Relaxed structures: amorphous SiO2/HfO2 with an oxide layer of 50% Ba and 50% Sm

Each slab has the added oxide between SiO2 below and HfO2 above. Learned potentials melted, quenched and relaxed it. DFT then relaxed only its middle, for up to 12 steps.

A slab (Ba4Hf24O106Si24Sm4), relaxed in r2SCAN:
162
Lattice="10.5 0 0 0 10.5 0 0 0 30" pbc="T T F"
O 4.816 9.271 5.488
O 5.303 1.534 5.614
O 2.946 6.941 5.711
O 7.318 10.379 5.699
O 1.127 8.597 5.802
O 5.71 4.229 5.915
Si 5.718 0.02 6.061
O 1.994 0.681 6.131
O 5.503 6.865 6.196
Si 4.252 7.87 6.204
O 0.053 6.23 6.278
O 7.854 5.862 6.414
Si 1.434 7.113 6.397
O 9.991 10.393 6.405
Si 5.011 2.874 6.496
O 3.381 3.003 6.462
O 0.699 2.908 6.571
Si 1.025 9.971 6.63
Si 8.499 0.38 6.711
O 8.59 2.023 6.689
Si 6.28 5.552 6.702
Si 2.096 2.129 6.887
Si 9.253 5.872 7.246
Si 9.8 2.844 7.418
O 5.594 0.103 7.685
O 3.852 8.416 7.67
O 9.397 4.352 7.785
O 5.571 2.79 8.041
O 1.685 7.072 8.016
O 1.512 9.627 8.16
O 8.112 10.235 8.154
O 6.005 5.307 8.303
O 2.183 1.842 8.492
O 9.069 6.907 8.509
Si 2.499 8.381 8.552
O 10.091 1.973 8.755
Si 6.66 10.375 8.866
Si 5.738 3.947 9.179
Si 1.011 2.197 9.601
O 6.316 8.855 9.56
O 1.182 3.813 9.893
O 6.244 0.877 9.99
O 7.024 3.424 10.053
Si 9.412 7.07 10.07
O 2.809 8.399 10.121
O 0.174 8.061 10.245
O 4.719 4.486 10.371
O 9.821 5.605 10.621
O 1.239 1.295 10.902
Ba 4.136 0.326 11.031
Si 0.776 4.962 10.959
O 8.208 7.664 10.966
Si 6.679 8.208 11.001
O 1.812 6.211 11.115
Si 1.56 7.827 11.085
O 5.779 6.864 11.369
Si 7.25 3.078 11.632
Si 5.238 5.332 11.711
O 8.843 3.104 11.961
O 6.474 9.402 12.131
O 6.692 1.703 12.315
O 6.493 4.405 12.315
O 1.535 8.762 12.331
O 0.67 4.268 12.399
Sm 0.442 0.202 12.751
O 4.186 5.435 12.914
Si 7.128 0.223 13.045
O 8.729 0.011 13.116
Si 9.895 3.557 13.112
O 0.144 2.295 13.899
O 9.285 4.431 14.295
O 2.041 10.359 14.329
O 6.416 0.282 14.464
Ba 7.149 5.927 14.631
Hf 3.227 5.52 14.72
O 2.178 7.467 14.79
Si 2.353 9.049 15.222
O 1.365 5.018 15.322
Hf 0.274 3.329 15.703
O 3.888 3.903 15.699
O 3.857 9.156 15.812
O 4.454 6.366 15.988
Ba 8.458 0.24 16.204
Ba 4.389 1.194 16.19
O 9.184 7.314 16.221
O 9.172 2.615 16.507
O 6.536 4.388 16.548
O 6.685 7.687 16.506
O 1.329 9.123 16.526
Sm 0.804 6.817 16.648
O 1.583 2.655 16.954
Si 8.06 7.625 17.343
Hf 4.811 8.116 17.262
Hf 4.797 4.627 17.402
O 5.658 9.858 17.668
Sm 8.243 3.98 17.947
O 0.001 4.831 17.926
O 2.751 5.541 18.043
O 8.247 9.005 18.178
O 3.003 0.436 18.339
O 10.391 0.352 18.395
O 8.049 6.396 18.425
O 7.004 1.457 18.486
Hf 1.745 3.839 18.523
O 5.11 6.366 18.452
Hf 1.477 9.63 18.54
O 3.734 3.097 18.761
O 0.68 7.796 18.794
O 3.3 8.255 18.765
O 6.329 4.042 19.292
Hf 6.778 9.925 19.292
Hf 3.268 6.526 19.79
O 8.812 2.811 19.921
Sm 10.125 6.282 19.917
O 6.194 8.177 19.932
Hf 3.215 1.451 19.957
O 1.337 2.546 19.972
Hf 6.551 6.225 20.035
Hf 10.131 1.303 20.085
Hf 6.848 2.332 20.204
O 5.149 0.727 20.406
O 1.635 5.4 20.428
O 1.5 0.045 20.521
O 8.331 0.25 20.569
O 8.273 5.394 20.687
O 4.762 5.535 20.698
O 6.681 1.449 22.216
O 10.185 1.448 22.221
O 3.185 1.453 22.215
O 3.187 6.702 22.223
O 6.683 6.699 22.225
O 10.182 6.698 22.225
O 3.18 4.176 22.417
O 6.681 4.175 22.417
O 10.186 4.172 22.416
O 3.181 9.427 22.42
O 6.684 9.421 22.415
O 10.182 9.423 22.412
Hf 1.431 0.039 22.702
Hf 4.934 0.036 22.703
Hf 8.432 0.038 22.702
Hf 1.432 5.287 22.71
Hf 4.931 5.289 22.71
Hf 8.434 5.288 22.707
Hf 3.182 2.7 23.802
Hf 6.681 2.701 23.8
Hf 10.183 2.702 23.803
Hf 3.182 7.952 23.807
Hf 6.683 7.95 23.807
Hf 10.183 7.955 23.804
O 1.44 1.406 24.175
O 4.934 1.406 24.174
O 8.425 1.41 24.172
O 1.431 3.846 24.235
O 4.928 3.847 24.231
O 8.434 3.849 24.227
O 1.439 6.659 24.179
O 4.933 6.656 24.184
O 8.434 6.658 24.18
O 1.428 9.1 24.229
O 4.934 9.096 24.228
O 8.433 9.1 24.228

A slab (Ba4Hf24O106Si24Sm4), relaxed in r2SCAN:
162
Lattice="10.5 0 0 0 10.5 0 0 0 30" pbc="T T F"
O 3.835 1.949 5.495
O 5.42 7.312 5.493
O 4.566 9.791 5.577
O 4.214 4.76 5.742
O 7.179 9.641 5.655
O 2.009 0.063 5.928
O 2.869 7.014 6.032
O 0.617 8.298 5.985
O 9.753 10.49 5.986
Si 3.579 0.453 6.138
O 0.619 5.64 6.121
Si 5.799 8.831 6.059
Si 4.319 6.324 6.237
O 7.817 1.751 6.344
Si 3.627 3.347 6.34
Si 8.202 0.136 6.467
O 2.006 3.444 6.518
Si 0.658 9.84 6.483
O 9.778 3.491 6.628
Si 1.352 7.005 6.581
Si 0.667 4.243 6.951
Si 8.435 2.931 7.328
O 3.978 0.544 7.716
O 4.425 3.103 7.736
O 5.976 8.555 7.652
O 4.625 6.351 7.839
O 7.401 4.099 7.851
O 0.725 9.852 8.092
O 8.092 10.269 8.061
O 1.272 7.04 8.214
O 0.771 4.534 8.549
Si 4.677 1.736 8.574
O 8.822 2.155 8.695
Si 5.634 7.336 8.665
O 6.238 1.427 8.898
Si 7.788 0.97 9.11
O 6.863 6.361 9.115
Si 6.896 4.75 9.274
Si 1.441 5.796 9.305
O 5.408 4.262 9.621
O 2.908 5.144 9.632
Si 1.239 9.645 9.61
O 5.024 8.167 9.893
O 3.806 2.235 9.969
O 2.478 8.648 10.015
O 1.677 0.622 10.129
Si 3.989 4.137 10.329
O 10.443 9.082 10.365
O 7.793 4.344 10.553
O 0.597 6.194 10.592
O 8.01 0.677 10.672
Si 3.881 8.775 10.857
Si 2.895 1.181 11.081
O 3.937 10.392 11.208
O 8.168 8.764 11.699
Si 9.801 8.876 11.818
O 3.989 4.219 11.857
O 6.251 5.985 11.955
Si 7.576 5.026 12.077
Si 0.069 6.159 12.147
Si 8.001 10.364 12.121
O 2.289 2.066 12.217
Ba 10.09 2.7 12.216
O 8.974 5.886 12.162
O 4.062 7.837 12.168
O 9.691 10.35 12.581
O 0.122 7.753 12.651
Si 5.244 6.82 12.927
O 0.903 5.096 12.953
O 7.092 0.472 13.216
O 7.546 3.96 13.235
Sm 2.938 4.16 13.821
O 6.08 7.837 13.824
O 4.296 6.023 13.979
O 3.058 10.498 14.488
O 9.894 2.433 14.574
O 4.14 2.526 14.784
Sm 4.076 8.565 14.865
Ba 7.139 2.129 15.08
Ba 0.445 9.943 15.397
Si 3.364 1.269 15.453
O 1.556 4.361 15.712
Ba 7.061 6.569 15.916
O 1.882 1.608 16.094
O 2.359 7.873 16.185
Hf 0.25 2.891 16.254
Sm 0.877 6.257 16.64
O 9.469 7.791 16.581
O 5.3 8.229 16.598
O 4.375 0.78 16.67
O 9.563 1.051 16.837
O 9.563 4.591 16.846
Sm 3.853 7.855 18.145
O 2.523 5.871 18.407
O 5.247 5.942 18.367
O 0.055 2.804 18.458
O 5.287 2.898 18.461
O 7.907 6.235 18.515
Hf 9.08 8.054 18.488
O 7.9 9.798 18.5
Hf 3.959 1.199 18.564
O 8.027 2.743 18.629
O 2.739 2.824 18.587
O 2.897 9.942 18.586
Hf 9.279 0.982 18.769
Hf 9.226 4.486 18.852
O 10.464 6.548 18.864
O 0.005 9.432 18.887
Hf 4.075 4.443 18.971
O 5.494 0.78 19.818
O 5.498 8.103 19.896
Hf 6.532 6.26 20.011
Hf 1.348 2.743 20.079
Hf 6.615 2.724 20.052
Hf 1.451 6.101 20.127
Hf 6.715 9.684 20.128
Hf 1.57 9.896 20.069
O 0.251 1.033 20.225
O 0.19 4.464 20.318
O 5.422 4.491 20.461
O 7.917 4.512 20.513
O 2.322 7.964 20.46
O 8.04 7.987 20.523
O 7.944 1.007 20.568
O 2.767 1.096 20.552
O 2.741 4.501 20.594
O 1.539 2.747 22.215
O 6.784 2.763 22.213
O 1.542 6.25 22.216
O 6.787 6.253 22.214
O 1.536 9.756 22.209
O 6.786 9.75 22.206
O 4.063 2.757 22.413
O 9.312 2.756 22.408
O 4.066 6.254 22.409
O 9.318 6.25 22.403
O 4.063 9.755 22.401
O 9.31 9.752 22.413
Hf 2.948 1.004 22.695
Hf 8.2 1.004 22.695
Hf 2.95 4.505 22.701
Hf 8.197 4.505 22.698
Hf 2.95 8.005 22.693
Hf 8.199 7.999 22.695
Hf 0.284 2.752 23.797
Hf 5.534 2.756 23.799
Hf 0.283 6.25 23.796
Hf 5.535 6.255 23.799
Hf 0.286 9.751 23.794
Hf 5.534 9.754 23.79
O 1.577 0.999 24.169
O 4.387 1.003 24.221
O 6.826 1.006 24.162
O 9.637 1.005 24.222
O 1.577 4.5 24.171
O 4.386 4.508 24.23
O 6.828 4.507 24.173
O 9.636 4.505 24.225
O 1.577 8.007 24.163
O 4.387 8.008 24.22
O 6.827 8.005 24.166
O 9.637 7.997 24.222

A slab (Ba4Hf24O106Si24Sm4), relaxed in r2SCAN:
162
Lattice="10.5 0 0 0 10.5 0 0 0 30" pbc="T T F"
O 3.696 0.195 5.491
O 1.957 2.213 5.529
O 0.95 10.071 5.578
O 6.264 9.827 5.691
O 7.103 7.134 5.865
O 8.821 9.131 5.874
Si 2.177 0.62 5.951
O 6.562 4.452 5.959
O 1.336 4.87 6.045
O 9.173 5.46 5.955
O 0.394 7.495 6.206
Si 5.102 0.3 6.348
O 3.919 3.954 6.304
Si 7.304 8.705 6.319
Si 2.313 3.588 6.395
Si 7.601 5.665 6.402
Si 10.387 9.056 6.362
O 5.554 1.892 6.468
Si 0.138 5.901 6.556
Si 5.445 3.518 6.762
O 2.238 0.575 7.56
O 4.855 10.169 7.832
O 2.057 3.175 7.943
O 6.982 8.707 7.933
O 10.259 9.547 7.905
O 7.612 5.646 8.024
O 0.058 5.784 8.17
O 5.776 3.847 8.352
Si 1.889 1.726 8.627
O 4.657 7.613 8.737
Si 5.565 8.991 8.698
O 2.34 6.744 8.798
O 0.335 1.472 9.024
Si 6.919 4.729 9.156
Si 10.296 10.442 9.233
Si 1.021 6.028 9.434
Si 3.673 6.829 9.704
O 7.964 3.675 9.811
O 2.787 1.398 9.907
O 8.85 0.169 10.027
O 3.92 5.249 10.085
O 1.401 4.591 10.155
O 5.703 9.623 10.153
O 6.504 5.703 10.39
O 0.54 9.555 10.384
O 6.301 1.852 10.578
O 0.652 7.016 10.614
Si 2.773 4.561 11.017
Si 5.837 0.396 11.121
Si 7.452 2.88 11.111
O 3.655 7.56 11.174
Si 3.02 1.554 11.497
Si 0.412 8.36 11.538
Si 8.627 0.422 11.629
O 3.266 3.16 11.619
O 4.388 0.651 11.798
O 8.616 2.057 11.868
Si 6.492 5.503 12.018
O 7.095 10.425 12.03
O 9.471 7.753 12.111
O 6.909 3.927 12.24
O 2.54 5.489 12.343
O 2.045 1.069 12.635
O 5.056 5.801 12.611
Si 3.671 6.653 12.573
O 7.499 6.496 12.796
O 1.339 8.743 12.772
O 9.455 10.242 12.767
O 9.657 4.956 12.996
Si 9.171 6.461 13.087
Sm 3.386 9.722 13.582
O 3.572 7.506 13.875
Sm 7.443 8.856 14.03
Ba 1.904 3.445 14.23
O 5.484 9.796 14.179
Sm 8.615 3.373 14.445
O 9.304 7.078 14.592
Sm 0.169 10.418 14.617
O 4.284 3.5 14.886
O 10.287 2.038 14.96
O 6.746 2.146 15.061
O 6.625 4.693 15.301
Si 5.724 3.314 15.526
O 1.717 5.589 15.528
O 2.385 10.48 15.459
O 6.562 7.619 15.621
O 8.719 9.843 15.786
O 9.258 4.825 16.131
Ba 4.147 6.185 16.101
Hf 0.156 6.429 16.209
Hf 7.55 6.16 16.426
O 0.714 8.543 16.574
Ba 5.763 10.473 16.618
O 5.499 3.198 17.166
O 8.966 7.281 17.279
Hf 2.202 9.88 17.335
O 3.718 8.6 17.508
Hf 9.361 9.146 17.572
O 0.331 0.259 18.135
O 3.422 0.906 18.075
O 0.379 5.818 18.137
O 6.545 6.064 18.098
Ba 10.258 3.175 18.354
O 7.129 1.265 18.492
O 3.603 6.171 18.608
O 7.788 9.217 18.794
Hf 6.209 2.964 18.958
O 7.834 3.983 19.368
Hf 3.865 7.989 19.456
O 10.459 8.477 19.514
O 2.404 9.466 19.664
O 5.134 9.613 19.797
Hf 0.257 6.473 19.916
Hf 7.12 0.042 20.018
Hf 3.664 0.604 19.992
O 1.55 4.346 19.957
Hf 6.966 5.747 19.992
O 5.223 4.302 20.09
Hf 3.308 5.067 20.185
Hf 0.376 10.363 20.152
O 9.043 0.837 20.457
O 5.446 1.602 20.492
O 8.807 6.529 20.529
O 1.818 1.334 20.569
O 2.182 6.915 20.593
O 5.324 6.92 20.586
O 0.151 0.249 22.217
O 3.647 0.25 22.215
O 7.152 0.25 22.216
O 0.152 5.499 22.214
O 3.655 5.5 22.216
O 7.157 5.5 22.212
O 0.155 2.778 22.414
O 3.656 2.777 22.416
O 7.158 2.778 22.413
O 0.155 8.027 22.41
O 3.655 8.029 22.41
O 7.154 8.028 22.407
Hf 1.904 1.666 22.701
Hf 5.407 1.667 22.7
Hf 8.905 1.665 22.702
Hf 1.905 6.916 22.697
Hf 5.404 6.916 22.695
Hf 8.904 6.916 22.695
Hf 0.155 4.251 23.802
Hf 3.656 4.251 23.802
Hf 7.158 4.255 23.8
Hf 0.153 9.502 23.8
Hf 3.653 9.503 23.8
Hf 7.153 9.5 23.799
O 1.902 0.297 24.174
O 5.402 0.298 24.172
O 8.903 0.298 24.177
O 1.904 3.105 24.23
O 5.408 3.108 24.226
O 8.906 3.108 24.227
O 1.906 5.547 24.17
O 5.407 5.548 24.169
O 8.905 5.551 24.173
O 1.904 8.356 24.222
O 5.404 8.356 24.223
O 8.902 8.357 24.219

A slab (Ba4Hf24O106Si24Sm4), relaxed in r2SCAN:
162
Lattice="10.5 0 0 0 10.5 0 0 0 30" pbc="T T F"
O 8.274 3.358 5.435
O 6.327 1.685 5.516
O 5.627 4.313 5.75
O 10.084 5.055 5.844
O 4.597 10.316 5.876
O 1.891 0.118 5.975
Si 6.782 3.162 6.007
O 0.167 2.249 6.15
Si 9.652 3.538 6.291
O 1.067 7.062 6.297
O 9.02 7.674 6.317
O 9.786 10.264 6.276
Si 5.993 0.391 6.444
O 7.184 9.766 6.379
O 3.271 8.268 6.516
O 3.303 5.57 6.592
Si 3.222 9.884 6.597
Si 0.534 0.724 6.679
Si 10.114 6.482 6.655
Si 8.67 9.215 6.807
Si 4.653 4.762 7.016
Si 2.508 6.942 7.009
O 6.888 3.154 7.635
O 4.352 3.371 7.853
O 9.363 3.619 7.874
O 5.704 0.952 7.968
O 5.41 5.811 7.982
O 3.261 10.345 8.149
O 9.987 6.098 8.247
O 0.81 0.624 8.308
Si 5.638 2.513 8.441
O 8.748 9.251 8.429
O 2.224 7.022 8.601
Si 9.175 4.836 8.913
O 6.569 7.898 8.926
Si 2.168 0.381 9.198
O 7.698 5.417 9.177
Si 6.348 6.304 9.182
O 2.264 4.691 9.413
Si 7.739 8.83 9.61
O 2.139 2.046 9.721
Si 2.123 6.228 9.946
O 5.477 2.462 10.048
Si 1.482 3.489 10.135
O 10.319 4.01 10.092
O 7.22 10.21 10.264
O 1.855 10.001 10.512
O 5.843 6.083 10.722
O 3.408 6.776 10.707
O 8.429 7.976 10.803
O 0.868 6.521 10.894
O 3.953 0.48 11.286
O 8.921 1.602 11.347
Si 5.039 1.659 11.408
Si 7.808 0.515 11.565
O 1.935 3.707 11.729
Si 4.575 6.343 11.684
Si 2.456 0.08 11.942
O 6.424 1.217 12.128
Si 8.635 8.263 12.412
O 4.36 2.647 12.482
Si 0.6 6.613 12.506
Sm 10.162 2.938 12.626
O 4.16 5.064 12.557
O 8.275 9.859 12.649
O 1.548 1.163 12.685
Si 3.197 3.753 12.825
O 4.629 7.58 12.757
O 10.196 7.953 12.75
O 10.395 5.29 13.037
O 2.712 9.401 13.044
O 2.021 6.882 13.296
O 7.696 7.413 13.378
Si 3.197 7.959 13.602
O 8.668 3.134 14.101
O 2.735 3.654 14.326
Ba 6.345 2.493 14.486
O 5.435 0.065 14.712
Sm 6.073 8.382 14.674
Ba 8.818 5.538 15.121
O 3.726 7.924 15.105
Ba 1.883 0.781 15.409
O 6.582 6.562 16.069
Ba 3.512 5.201 16.429
O 0.049 9.106 16.531
O 10.435 1.952 16.637
O 7.016 9.172 16.631
Sm 8.915 0.133 16.875
Sm 5.255 0.37 16.878
O 7.098 1.735 16.999
O 3.489 1.919 16.986
O 9.057 6.706 17.438
Hf 7.142 7.427 17.755
Hf 0.073 7.931 18.114
O 1.917 6.657 18.181
O 5.059 6.714 18.341
Hf 0.004 2.735 18.421
O 1.786 3.971 18.394
O 8.72 3.886 18.517
O 5.261 3.965 18.505
O 4.876 9.365 18.511
O 8.779 8.989 18.589
O 1.859 9.164 18.585
O 9.157 1.228 18.922
O 5.234 1.526 18.872
Hf 7.002 2.59 18.898
Hf 3.381 2.486 18.969
Hf 3.476 7.87 18.95
O 1.438 1.511 19.139
O 7.195 6.322 19.614
O 10.428 6.43 19.877
Hf 1.696 5.28 19.99
Hf 5.304 5.322 19.964
Hf 8.816 5.202 20.091
Hf 8.58 10.201 20.197
Hf 1.819 10.358 20.177
Hf 5.27 10.471 20.199
O 7.069 1.12 20.309
O 3.455 6.378 20.313
O 3.486 1.052 20.431
O 0.034 3.889 20.513
O 3.453 3.891 20.52
O 6.979 3.938 20.572
O 3.49 9.057 20.642
O 6.898 9.119 20.622
O 10.491 9.456 20.603
O 1.73 10.32 22.247
O 5.231 10.324 22.249
O 8.722 10.325 22.249
O 1.73 5.071 22.252
O 5.232 5.076 22.253
O 8.723 5.076 22.254
O 1.734 2.545 22.443
O 5.235 2.547 22.449
O 8.733 2.549 22.447
O 1.733 7.794 22.445
O 5.233 7.797 22.449
O 8.732 7.797 22.447
Hf 3.483 3.661 22.734
Hf 6.983 3.665 22.738
Hf 10.483 3.66 22.735
Hf 3.485 8.91 22.732
Hf 6.982 8.914 22.735
Hf 10.483 8.909 22.731
Hf 1.733 1.073 23.83
Hf 5.234 1.074 23.834
Hf 8.732 1.075 23.833
Hf 1.733 6.324 23.835
Hf 5.234 6.325 23.838
Hf 8.731 6.326 23.838
O 3.483 5.029 24.208
O 6.981 5.032 24.216
O 10.482 5.03 24.206
O 3.482 10.279 24.203
O 6.981 10.281 24.21
O 10.48 10.279 24.2
O 3.482 2.22 24.26
O 6.984 2.222 24.261
O 10.484 2.22 24.259
O 3.482 7.472 24.262
O 6.984 7.473 24.263
O 10.484 7.472 24.26

A slab (Ba4Hf24O106Si24Sm4), relaxed in r2SCAN:
162
Lattice="10.5 0 0 0 10.5 0 0 0 30" pbc="T T F"
O 10.432 10.447 5.335
O 2.629 0.649 5.436
O 0.204 5.222 5.434
O 7.85 9.579 5.459
O 0.784 2.546 5.614
O 2.8 4.302 5.553
O 8.093 5.905 5.624
O 5.471 4.987 5.665
O 6.049 7.687 5.818
O 9.876 7.841 5.787
O 5.212 10.276 5.832
Si 1.084 0.961 5.917
Si 1.238 4.073 6.015
Si 9.383 9.387 6.028
O 4.524 2.376 6.149
Si 6.55 6.152 6.131
Si 9.622 6.257 6.134
Si 4.257 4.004 6.248
Si 6.425 9.243 6.216
Si 4.026 0.804 6.305
O 1.032 0.646 7.505
O 1.184 4.244 7.626
O 9.28 9.691 7.634
O 6.723 6.075 7.726
O 3.598 0.367 7.838
O 4.113 4.438 7.806
O 9.85 6.064 7.753
O 6.734 9.429 7.819
Si 2.177 0.593 8.627
Si 0.467 5.274 8.646
Si 8.024 10.09 8.582
O 7.815 1.216 8.672
O 5.628 2.714 8.952
O 7.842 3.963 8.984
Si 4.707 4.02 9.232
Si 7.103 5.435 9.192
O 1.457 6.606 9.179
O 1.965 9.537 9.327
Si 7.162 2.521 9.391
O 2.015 1.82 9.582
O 10.489 4.415 9.891
O 5.643 5.157 9.859
Si 2.031 7.996 9.937
O 8.26 9.518 10.044
O 3.496 3.864 10.293
O 7.875 6.277 10.348
O 3.553 7.738 10.507
Si 2.658 2.603 10.827
O 6.993 2.364 10.991
O 9.485 2.251 11.259
Si 10.365 3.606 11.304
O 1.161 8.001 11.336
O 3.666 1.612 11.563
O 5.952 7.475 11.6
Si 8.665 9.594 11.6
O 1.412 3.155 11.654
Si 4.487 8.077 11.842
O 10.204 10.035 11.847
Si 7.431 6.849 11.853
O 4.715 9.717 11.979
Si 8.095 1.934 12.092
O 8.439 8.116 12.182
O 7.866 0.31 12.325
O 9.958 4.616 12.433
Si 3.695 0.329 12.521
Si 0.916 9.175 12.456
O 2.229 10.136 12.585
Ba 1.871 5.707 12.707
O 7.469 5.906 13.148
O 3.818 7.55 13.205
O 7.979 2.597 13.517
O 0.641 8.507 13.883
O 4.128 0.922 13.999
O 2.798 3.446 14.034
Sm 8.908 4.562 14.475
Si 3.099 2.057 14.788
O 0.416 5.562 14.845
O 1.809 1.107 15.03
O 7.443 8.737 15.014
Ba 7.021 0.67 15.186
Ba 6.001 6.781 15.317
Ba 2.752 8.862 15.292
Sm 9.408 7.996 15.482
Sm 2.092 4.718 15.979
O 3.73 2.528 16.21
O 8.816 2.795 16.182
O 8.387 6.08 16.246
O 3.505 6.442 16.176
Sm 0.201 1.531 16.495
O 9.432 10.169 16.497
O 1.39 3.279 17.602
O 1.384 5.854 17.859
O 9.81 7.88 17.857
O 4.647 8.275 17.949
O 7.246 0.919 17.962
O 2.136 8.337 17.986
O 1.948 0.721 18.075
O 4.557 0.877 18.114
Hf 8.161 2.908 18.123
O 6.918 4.608 18.058
O 7.377 8.108 18.127
Hf 3.275 2.542 18.237
Hf 3.361 6.555 18.203
O 3.868 4.491 18.265
Hf 8.62 9.758 18.316
Hf 8.549 6.2 18.373
O 9.514 4.292 18.609
O 9.716 1.526 18.686
Hf 3.48 9.78 18.684
Hf 0.852 4.656 19.379
Hf 0.703 7.881 19.416
O 4.87 6.357 19.62
Hf 6.016 8.004 19.605
Hf 0.769 0.876 19.719
Hf 5.98 1.064 19.678
Hf 5.669 4.442 19.682
O 10.115 9.646 19.681
O 10.07 6.291 19.847
O 4.601 2.664 19.891
O 7.117 2.77 19.877
O 1.879 2.698 20.025
O 2.173 6.363 20.05
O 7.418 6.35 20.11
O 4.875 9.752 20.093
O 7.399 9.911 20.09
O 2.082 9.74 20.174
O 0.915 4.532 21.659
O 6.069 4.716 21.696
O 6.162 8.019 21.652
O 0.863 0.962 21.771
O 0.862 7.98 21.755
O 3.397 8.03 21.83
O 6.209 1.065 21.887
O 3.475 4.568 21.889
O 3.415 0.912 21.975
Hf 2.575 2.776 22.117
Hf 2.368 6.231 22.136
Hf 7.401 9.725 22.123
O 8.67 4.269 22.179
Hf 2.286 9.727 22.2
Hf 7.611 6.095 22.306
O 8.646 8.121 22.35
O 8.72 0.637 22.775
Hf 4.885 8.003 23.244
Hf 7.522 2.574 23.265
Hf 10.248 4.455 23.363
Hf 5.004 4.704 23.398
Hf 10.307 7.796 23.401
Hf 4.936 0.817 23.497
Hf 10.482 1.117 23.496
O 1.245 2.78 23.642
O 4.161 2.781 23.567
O 1.054 6.207 23.705
O 3.741 6.321 23.734
O 6.233 6.533 23.68
O 6.18 9.54 23.693
O 9.114 6.147 23.824
O 0.653 9.691 23.849
O 3.63 9.664 23.806
O 9.332 2.727 24.205
O 6.693 4.06 24.184
O 6.462 1.507 24.505

A slab (Ba4Hf24O106Si24Sm4), relaxed in r2SCAN:
162
Lattice="10.5 0 0 0 10.5 0 0 0 30" pbc="T T F"
O 8.019 7.15 5.421
O 6.321 9.27 5.527
O 5.318 6.712 5.673
O 4.869 4.063 5.814
O 8.17 0.663 5.877
O 5.598 1.404 6.049
Si 6.573 7.713 5.999
O 0.346 6.641 6.069
O 3.066 2.214 6.227
Si 6.651 0.181 6.314
O 2.818 5.676 6.32
Si 4.449 5.534 6.414
O 0.367 1.914 6.465
Si 4.62 2.615 6.546
Si 9.285 6.987 6.46
O 8.524 3.012 6.646
Si 9.27 1.555 6.742
O 1.88 10.378 6.792
Si 1.857 1.486 7.024
Si 1.638 6.504 7.07
O 9.398 8.479 7.112
O 8.886 5.684 7.342
O 2.342 7.92 7.39
O 6.735 7.722 7.619
Si 8.494 4.187 7.758
O 6.513 10.289 7.912
O 4.791 5.529 8.009
Si 1.972 9.331 8.025
O 9.37 0.597 8.065
O 4.869 2.918 8.148
Si 9.541 9.507 8.368
O 7.057 4.287 8.459
O 1.124 5.967 8.537
O 2.27 1.735 8.612
Si 6.81 8.898 8.729
O 9.59 3.572 8.787
Si 5.484 4.293 8.803
O 0.569 9.319 8.861
O 3.149 9.835 9.017
O 8.333 9.04 9.364
Si 2.868 0.729 9.815
O 5.664 8.614 9.791
Si 1.133 5.883 10.168
O 4.325 1.144 10.446
Si 9.771 3.592 10.398
O 5.424 4.533 10.422
O 0.703 4.323 10.608
O 2.671 5.821 10.72
O 9.579 2.028 10.751
O 0.352 7.104 10.794
O 6.906 1.159 10.876
O 1.83 0.584 11.011
Si 5.338 8.289 11.331
O 8.791 4.378 11.444
Si 5.472 0.809 11.607
Si 8.376 1.272 11.575
O 6.212 6.927 11.636
Sm 0.421 9.264 11.562
O 3.807 7.916 11.723
Si 5.743 5.367 11.81
O 9.008 10.393 12.017
Si 3.122 6.48 12.143
O 5.598 9.701 12.088
Ba 2.906 2.978 12.246
O 4.327 5.442 12.606
O 6.692 4.585 12.844
O 5.075 1.603 12.915
O 8.129 2.292 12.858
Si 8.194 3.935 12.922
O 2.063 6.534 13.288
O 0.61 9.241 13.64
O 2.164 1.868 14.233
O 8.894 4.324 14.3
Ba 9.827 0.859 14.475
Sm 1.291 7.747 15.035
Ba 5.105 10.481 15.116
O 7.654 10.046 15.46
Si 2.254 2.508 15.69
O 3.024 3.98 15.716
O 2.797 9.193 15.929
O 0.724 2.611 16.237
O 9.935 7.637 16.311
Ba 6.004 5.08 16.425
Sm 9.636 4.146 16.479
O 10.448 10.184 16.595
O 3.161 1.509 16.661
O 1.076 5.517 16.664
Hf 8.593 9.109 16.85
Si 2.562 4.944 17.01
O 7.851 2.928 17.114
O 3.655 6.151 17.058
O 7.325 7.501 17.125
Hf 1.771 10.331 17.148
O 2.581 3.84 18.241
O 8.222 0.225 18.353
Sm 0.177 6.984 18.382
O 5.403 3.269 18.467
O 8.931 5.431 18.47
O 5.32 0.727 18.605
Hf 7.067 1.94 18.646
O 1.664 8.883 18.592
O 5.446 8.416 18.738
O 5.607 5.882 18.814
O 2.039 0.946 18.861
Hf 3.731 2.089 18.885
O 9.043 8.366 19.028
O 2.085 6.162 19.097
Hf 3.877 7.088 19.074
Hf 7.173 7.274 19.113
O 0.254 3.481 19.953
O 7.415 3.354 20.08
Hf 1.922 4.547 20.249
Hf 5.394 9.839 20.208
Hf 8.725 9.988 20.215
Hf 5.556 4.467 20.256
Hf 9.114 4.554 20.279
Hf 2.035 10.025 20.273
O 3.614 8.671 20.39
O 3.705 3.372 20.462
O 7.11 8.712 20.577
O 0.121 0.15 20.679
O 3.748 0.713 20.693
O 7.134 0.76 20.66
O 0.13 5.939 20.745
O 3.939 5.905 20.73
O 7.269 5.866 20.728
O 1.956 4.724 22.38
O 5.451 4.726 22.382
O 8.961 4.728 22.382
O 1.951 9.975 22.374
O 5.461 9.976 22.375
O 8.956 9.978 22.375
O 1.96 2.003 22.563
O 5.454 2.004 22.568
O 8.957 2.003 22.568
O 1.957 7.25 22.572
O 5.456 7.252 22.57
O 8.954 7.252 22.57
Hf 0.208 0.884 22.855
Hf 3.706 0.886 22.853
Hf 7.206 0.887 22.856
Hf 0.205 6.133 22.865
Hf 3.706 6.133 22.865
Hf 7.205 6.136 22.862
Hf 1.959 3.468 23.961
Hf 5.455 3.469 23.963
Hf 8.959 3.469 23.961
Hf 1.956 8.719 23.959
Hf 5.457 8.72 23.959
Hf 8.956 8.723 23.959
O 0.211 4.762 24.339
O 3.702 4.759 24.338
O 7.206 4.762 24.333
O 0.205 10.013 24.33
O 3.704 10.01 24.321
O 7.208 10.015 24.331
O 0.21 2.319 24.381
O 3.706 2.316 24.388
O 7.206 2.322 24.384
O 0.204 7.572 24.387
O 3.708 7.57 24.391
O 7.205 7.573 24.388
